Relaxed structures from a DFT study of these cases:
- an O vacancy with added F near the interface of amorphous HfO2 on amorphous InGaZn4O7
- an O vacancy near the interface of amorphous HfO2 on amorphous InGaZn4O7

They can include metastable forms and reference structures, such as a clean host or a free molecule. Learned potentials proposed many of the starting structures, and made any amorphous part.

A periodic cell (FGa11Hf40In11O157Zn44, net moment 1 μB), relaxed in HSE06:
264
Lattice="11 0 0 0 11 0 0 0 26.5684" pbc="T T T"
O 4.364 8.607 0.144
O 10.943 7.112 0.576
O 2.922 6.483 0.653
In 1.507 2.514 0.816
O 6.749 8.962 0.936
O 9.701 9.499 0.912
Zn 0.152 10.796 1.046
Zn 7.323 7.101 1.132
O 6.148 5.546 1.34
Zn 5.903 1.778 1.412
O 1.311 4.465 1.444
Zn 2.833 8.374 1.444
O 5.147 10.97 1.54
O 1.829 9.961 1.555
In 7.968 10.501 1.591
O 10.882 1.598 2.003
Zn 4.404 6.048 1.972
Zn 3.306 0.064 2.174
Zn 10.169 7.933 2.203
O 7.828 1.424 2.309
O 2.637 1.881 2.454
Zn 5.518 9.153 2.527
O 5.43 3.202 2.609
O 8.903 4.12 2.683
Zn 6.925 4.365 2.705
Ga 9.316 2.36 2.751
O 8.431 7.24 2.795
O 4.21 7.815 2.884
Zn 1.48 5.168 3.191
O 3.459 5.422 3.615
O 7.042 9.952 3.588
Zn 0.995 1.855 3.701
In 3.748 3.217 3.724
O 0.127 6.5 3.666
O 10.264 9.165 3.934
O 3.986 10.588 4.026
In 9.053 5.698 4.122
Zn 5.783 0.243 4.394
O 1.739 3.533 4.425
Zn 8.215 8.667 4.426
O 9.977 1.883 4.492
O 7.105 4.881 4.625
Ga 3.623 7.051 4.607
O 2.192 8.352 4.612
Zn 10.151 10.946 4.718
Ga 0.408 7.946 4.781
O 5.016 2.084 5.045
O 1.282 0.312 5.093
Ga 2.738 10.036 5.18
Zn 6.372 3.369 5.487
O 8.287 7.193 5.672
O 5.058 7.394 5.704
Zn 1.058 4.687 5.902
O 10.056 4.962 5.854
Zn 9.579 3.064 6.086
Zn 6.534 6.15 6.079
O 8.913 10.433 6.113
O 2.388 6.092 6.273
O 6.02 10.862 6.388
Ga 1.197 1.352 6.647
O 0.087 7.935 6.583
O 7.78 2.432 6.731
Zn 4.68 1.319 6.775
Zn 5.367 8.992 6.756
Ga 7.696 0.523 6.935
O 0.476 2.996 6.918
O 5.371 4.522 6.887
O 3.31 9.511 6.89
In 9.471 6.57 7.315
O 2.862 1.134 7.401
Zn 10.192 9.575 7.357
Zn 3.72 5.309 7.482
Zn 2.006 7.669 7.551
O 0.137 0.295 7.719
O 7.643 5.54 7.983
In 6.589 3.678 8.418
O 6.352 8.36 8.368
O 5.252 2.038 8.508
Ga 2.681 10.47 8.473
O 7.721 0.274 8.743
Zn 0.661 3.899 8.711
O 10.691 5.581 8.718
O 9.398 8.403 8.744
O 1.487 9.094 8.844
O 2.628 4.162 8.886
O 3.517 6.912 8.852
Zn 3.335 2.372 9.217
Ga 0.276 0.932 9.45
Zn 4.65 8.372 9.487
Zn 5.767 0.543 9.601
In 6.748 6.479 9.598
O 4.214 10.267 9.597
O 2.076 0.79 9.83
O 10.73 2.604 9.817
In 7.716 9.356 9.802
O 5.371 4.914 10.019
In 10.937 8.951 10.263
Zn 8.275 1.367 10.395
O 7.379 3.141 10.384
In 3.333 5.523 10.434
Ga 10.288 5.943 10.445
O 10.154 10.88 10.392
O 8.442 6.146 10.856
O 6.086 7.995 10.871
O 0.534 7.148 11.043
O 4.072 2.122 11.056
O 6.924 10.986 11.079
Zn 5.589 3.358 11.36
In 3.372 0.02 11.53
O 8.945 8.892 11.486
Zn 8.434 4.298 11.605
O 10.431 4.583 11.694
Zn 10.789 2.658 11.779
O 1.629 9.85 11.914
O 2.321 4.631 12.047
O 3.73 6.943 12.052
Zn 2.075 7.994 12.112
O 9.091 1.618 12.217
Zn 9.447 10.638 12.252
Zn 2.738 2.689 12.43
Zn 8.297 7.405 12.517
Ga 5.183 7.97 12.59
O 4.739 9.763 12.57
Zn 6.4 10.779 12.937
O 1.006 1.905 13.038
Zn 0.625 5.468 13.013
O 5.179 4.063 13.143
O 6.564 7.056 13.441
O 3.705 0.957 13.469
O 8.191 4.111 13.531
Zn 3.527 5.143 13.572
Zn 1.066 10.883 13.617
O 6.474 1.65 13.661
Ga 8.205 2.266 13.737
O 1.406 7.164 13.72
O 9.542 6.697 13.851
O 10.223 9.972 13.893
Zn 6.505 5.102 14.012
Zn 10.757 8.128 14.314
O 7.178 9.627 14.343
O 3.013 3.26 14.387
O 0.015 4.362 14.605
Zn 4.105 10.306 14.6
Hf 4.812 2.285 14.669
O 4.56 8.259 14.709
O 2.201 9.762 14.86
O 9.112 1.389 15.026
Hf 1.173 2.792 15.078
Hf 9.313 5.297 15.291
Hf 2.598 7.764 15.336
O 3.175 5.835 15.371
Hf 8.784 10.303 15.428
O 1.113 0.789 15.488
Hf 6.553 7.867 15.54
O 7.295 5.91 15.641
O 4.841 0.73 16.005
O 5.232 3.828 16.009
O 0.662 7.921 16.123
O 8.52 8.326 16.148
O 8.265 3.759 16.175
O 10.94 2.199 16.6
O 7.674 0.417 16.746
O 10.315 10.021 16.713
O 2.114 3.451 16.84
Hf 1.359 10.226 16.9
O 5.331 6.541 17.007
Hf 8.889 2.116 17.071
Hf 3.561 4.84 17.099
O 9.805 5.979 17.101
O 2.946 8.777 17.116
O 5.917 9.095 17.051
Hf 6.682 4.676 17.384
Hf 10.183 7.963 17.513
Hf 5.861 0.079 17.687
O 1.837 0.719 18.088
Hf 4.476 7.956 18.176
O 7.355 2.836 18.308
Hf 0.992 2.461 18.438
O 10.168 3.47 18.392
O 3.011 6.308 18.413
F 9.974 0.885 18.489
O 4.961 4.287 18.506
O 0.565 9.183 18.63
O 7.655 5.867 18.784
O 4.637 9.935 18.943
O 8.798 8.579 18.984
O 7.298 0.165 19.19
O 5.09 1.551 19.218
O 0.159 6.656 19.241
O 2.284 3.869 19.317
Hf 9.537 5.15 19.281
Hf 9.088 10.502 19.765
O 5.563 7.43 19.855
Hf 4.174 3.3 20.096
Hf 1.766 5.702 20.157
Hf 7.145 2.042 20.304
Hf 7.594 7.612 20.298
O 0.555 2.023 20.471
O 8.532 3.711 20.53
Hf 1.087 8.909 20.492
Hf 4.354 0.025 20.569
O 2.37 10.422 20.656
O 2.624 7.575 20.793
O 8.889 1.178 20.858
O 10.875 4.693 20.852
O 8.906 6.393 21.028
O 3.329 1.744 21.148
O 5.859 3.437 21.149
O 10.753 10.348 21.058
O 3.542 5.017 21.271
O 8.249 9.498 21.341
O 6.095 0.575 21.509
Hf 9.963 2.766 21.565
Hf 4.657 7.347 21.713
Hf 1.556 0.889 21.843
O 4.697 9.442 21.857
O 10.927 7.921 22.063
O 6.664 7.965 22.187
O 1.368 5.858 22.386
Hf 10.155 5.885 22.548
O 5.737 5.876 22.686
Hf 6.54 10.038 22.735
O 7.799 2.51 22.766
O 1.655 3.102 22.881
Hf 9.92 9.83 22.933
O 10.808 1.151 22.98
Hf 6.512 4.049 23.021
O 1.429 9.689 22.995
Hf 2.86 4.555 23.171
O 10.253 3.909 23.259
O 3.576 7.35 23.408
Hf 1.537 7.66 23.445
O 8.244 5.462 23.522
O 4.579 3.455 23.645
O 8.268 10.844 23.584
O 2.467 0.89 23.733
O 8.857 8.223 23.801
Hf 7.08 7.077 24.121
O 5.699 0.578 24.28
Hf 0.428 2.481 24.518
O 10.963 6.724 24.517
O 6.048 8.896 24.524
Hf 7.733 1.478 24.66
O 2.446 5.67 24.844
O 10.723 9.713 24.836
Hf 4.046 1.842 24.865
O 7.122 3.547 25.032
Zn 9.066 4.133 24.964
Hf 1.811 10.424 24.97
O 9.497 2.084 25.19
O 5.579 6.122 25.285
O 2.118 8.419 25.263
O 2.334 2.927 25.491
Hf 3.888 7.159 25.481
Hf 9.835 8.091 25.687
O 3.62 0.014 25.807
O 10.931 4.127 25.763
O 8.17 7.013 25.939
O 0.825 0.892 26.039
Hf 5.528 10.174 26.098
Zn 5.851 4.391 26.299
O 7.237 0.392 26.353
O 5.009 2.61 26.419
Hf 1.072 5.649 26.394

A periodic cell (Ga11Hf40In11O157Zn44), relaxed in r2SCAN:
263
Lattice="11 0 0 0 11 0 0 0 26.5684" pbc="T T T"
O 4.402 8.56 0.097
O 10.951 7.068 0.53
O 2.946 6.429 0.655
In 1.487 2.483 0.838
O 6.756 8.927 0.941
O 9.727 9.442 0.872
Zn 7.339 7.073 1.123
Zn 0.128 10.772 1.06
O 1.908 9.955 1.206
O 6.175 5.509 1.278
Zn 5.885 1.762 1.464
O 1.277 4.442 1.457
Zn 2.891 8.342 1.459
O 5.174 10.946 1.482
In 7.997 10.458 1.603
O 10.855 1.544 2
Zn 4.44 5.965 1.991
Zn 3.321 0.025 2.111
O 7.797 1.42 2.24
Zn 10.168 7.88 2.19
O 2.621 1.813 2.463
O 5.359 3.241 2.542
O 8.89 4.104 2.641
Zn 5.536 9.113 2.562
Zn 6.913 4.331 2.689
Ga 9.287 2.339 2.755
O 8.417 7.231 2.768
O 4.223 7.768 2.851
Zn 1.453 5.155 3.212
O 3.439 5.389 3.595
O 0.108 6.511 3.618
O 7.045 9.95 3.585
Zn 0.968 1.818 3.717
In 3.723 3.187 3.753
O 10.258 9.166 3.894
O 3.985 10.539 3.962
In 9.036 5.687 4.109
Zn 5.775 0.229 4.397
O 1.694 3.51 4.414
O 9.943 1.862 4.49
O 2.182 8.351 4.526
Zn 8.217 8.699 4.487
O 7.081 4.864 4.596
Ga 3.584 7.002 4.626
Zn 10.142 10.929 4.723
Ga 0.4 7.948 4.763
O 5.03 2.043 5.025
O 1.267 0.285 5.092
Ga 2.74 10.016 5.16
Zn 6.378 3.348 5.485
O 8.28 7.182 5.659
O 5.061 7.383 5.664
O 10.066 4.953 5.843
Zn 1.063 4.673 5.907
Zn 9.57 3.057 6.094
Zn 6.526 6.132 6.072
O 8.893 10.357 6.1
O 2.408 6.099 6.215
O 6.004 10.835 6.39
O 0.109 7.936 6.579
Ga 1.183 1.335 6.653
O 7.779 2.402 6.721
Zn 5.369 8.966 6.721
Zn 4.681 1.313 6.781
Ga 7.696 0.489 6.927
O 0.46 2.986 6.926
O 5.368 4.506 6.873
O 3.277 9.467 6.882
In 9.483 6.554 7.309
O 2.857 1.114 7.406
Zn 10.2 9.56 7.373
Zn 3.713 5.285 7.461
Zn 2.004 7.677 7.54
O 0.103 0.292 7.74
O 7.67 5.507 7.955
O 6.36 8.344 8.338
In 6.623 3.634 8.401
O 5.232 2.022 8.525
Ga 2.673 10.458 8.477
Zn 0.651 3.888 8.709
O 10.722 5.594 8.745
O 7.724 0.272 8.754
O 3.488 6.908 8.824
O 9.418 8.398 8.787
O 2.612 4.158 8.863
O 1.491 9.075 8.896
Zn 3.324 2.374 9.202
Zn 4.637 8.369 9.394
Ga 0.253 0.936 9.473
In 6.725 6.461 9.547
Zn 5.79 0.52 9.585
O 4.218 10.261 9.611
O 2.062 0.785 9.85
In 7.725 9.346 9.815
O 10.726 2.619 9.87
O 5.335 4.928 10.051
In 10.93 8.945 10.309
Zn 8.281 1.373 10.414
O 7.363 3.134 10.436
In 3.283 5.523 10.422
Ga 10.264 5.924 10.461
O 10.143 10.899 10.466
O 6.064 8.016 10.847
O 8.41 6.158 10.885
O 4.02 2.183 11.08
O 6.925 10.988 11.118
O 0.503 7.117 11.171
Zn 5.559 3.396 11.358
In 3.378 0.055 11.517
Zn 8.391 4.297 11.629
O 8.944 8.91 11.587
Zn 10.773 2.668 11.821
O 10.38 4.588 11.765
O 1.626 9.868 11.994
O 2.247 4.679 12.103
O 3.697 6.929 12.186
Zn 2.063 8.007 12.153
O 9.08 1.644 12.281
Zn 9.393 10.665 12.319
Zn 2.696 2.748 12.42
Zn 8.255 7.381 12.512
Ga 5.179 8.002 12.488
O 4.714 9.784 12.667
Zn 0.596 5.604 12.977
Zn 6.404 10.795 12.96
O 0.973 1.896 13.159
O 5.154 4.104 13.179
O 3.659 1.036 13.484
O 6.492 7.137 13.502
O 8.179 4.157 13.608
Zn 3.518 5.256 13.575
Zn 1.021 10.895 13.597
O 6.453 1.665 13.703
Ga 8.181 2.295 13.783
O 1.306 7.33 13.839
O 9.496 6.715 13.893
Zn 6.47 5.16 14.036
O 10.156 10.107 14.066
Zn 10.587 8.23 14.33
O 2.98 3.356 14.416
O 7.136 9.69 14.46
O 0.042 4.418 14.632
Zn 4.065 10.396 14.622
Hf 4.786 2.325 14.664
O 4.46 8.379 14.917
O 2.12 10.027 15.032
O 9.151 1.484 15.086
Hf 1.176 2.884 15.051
Hf 9.285 5.262 15.278
O 3.078 5.967 15.423
Hf 2.541 7.907 15.379
Hf 6.535 7.931 15.56
Hf 8.678 10.435 15.563
O 7.334 5.982 15.68
O 0.706 0.947 15.817
O 5.207 3.894 16.003
O 4.627 0.807 16.051
O 8.28 3.76 16.244
O 0.468 8.376 16.185
O 8.661 8.447 16.207
O 7.298 0.69 16.47
O 0.052 1.986 16.657
O 2.062 3.541 16.858
O 5.33 6.559 16.999
Hf 1.381 10.289 17.049
Hf 8.793 2.021 17.142
Hf 3.564 4.898 17.092
O 9.939 5.87 17.143
O 5.948 9.133 17.082
O 2.825 8.827 17.258
Hf 6.667 4.684 17.377
O 9.624 10.989 17.42
Hf 10.17 7.8 17.604
Hf 5.757 0.153 17.663
O 1.963 0.789 18.152
Hf 4.493 7.961 18.192
O 7.357 2.908 18.37
O 10.172 3.234 18.392
O 3.048 6.343 18.435
Hf 1.104 2.523 18.517
O 4.955 4.294 18.514
O 0.252 9.441 18.599
O 7.668 5.856 18.757
O 8.755 8.497 18.895
O 4.617 9.922 18.936
O 7.385 0.209 18.992
O 5.091 1.532 19.205
O 2.362 3.893 19.349
Hf 9.424 4.96 19.319
O 0.367 6.951 19.298
Hf 9.228 10.455 19.496
O 5.587 7.427 19.826
Hf 4.233 3.26 20.106
Hf 1.825 5.715 20.203
Hf 7.199 1.947 20.307
Hf 7.627 7.612 20.303
Hf 1.028 8.799 20.39
O 9.1 1.23 20.454
O 0.675 1.968 20.456
O 8.546 3.707 20.57
O 2.363 10.327 20.568
Hf 4.345 10.954 20.576
O 10.954 4.673 20.694
O 2.649 7.589 20.851
O 8.98 6.365 20.965
O 10.779 10.303 21.012
O 5.919 3.391 21.114
O 3.364 1.671 21.188
O 3.635 5.076 21.248
O 8.278 9.483 21.175
O 6.165 0.489 21.405
Hf 10.071 2.712 21.535
Hf 4.693 7.268 21.693
Hf 1.59 0.74 21.849
O 4.695 9.402 21.87
O 10.973 7.915 22.013
O 6.695 7.939 22.166
O 1.396 5.831 22.354
O 7.872 2.386 22.612
O 5.834 5.807 22.617
Hf 10.181 5.896 22.575
Hf 6.566 9.995 22.706
O 10.812 1.168 22.868
O 1.743 3.143 22.884
Hf 9.948 9.756 22.866
Hf 6.608 3.984 22.976
O 1.5 9.701 22.997
O 10.317 3.91 23.172
Hf 2.956 4.575 23.171
O 3.634 7.221 23.397
Hf 1.614 7.669 23.385
O 8.297 5.404 23.502
O 8.318 10.785 23.488
O 4.655 3.419 23.602
O 8.918 8.12 23.697
O 2.338 0.915 23.803
Hf 7.108 7.026 24.097
O 5.762 0.531 24.186
Hf 0.552 2.409 24.48
O 0.012 6.705 24.452
O 6.123 8.849 24.497
Hf 7.793 1.391 24.631
Hf 4.089 1.822 24.843
O 10.732 9.681 24.782
Zn 9.159 4.045 24.917
O 2.485 5.586 24.858
O 7.205 3.461 24.953
O 9.573 2.025 25.076
Hf 1.844 10.373 25.082
O 5.615 6.041 25.227
O 2.155 8.34 25.223
O 2.424 2.872 25.541
Hf 3.918 7.076 25.498
O 0.009 4.058 25.703
Hf 9.868 8.059 25.658
O 3.703 10.97 25.72
O 8.181 7.015 25.902
O 0.818 0.873 26.04
Hf 5.59 10.118 26.078
O 7.354 0.265 26.264
Zn 5.932 4.327 26.266
O 5.135 2.528 26.355
Hf 1.107 5.604 26.402
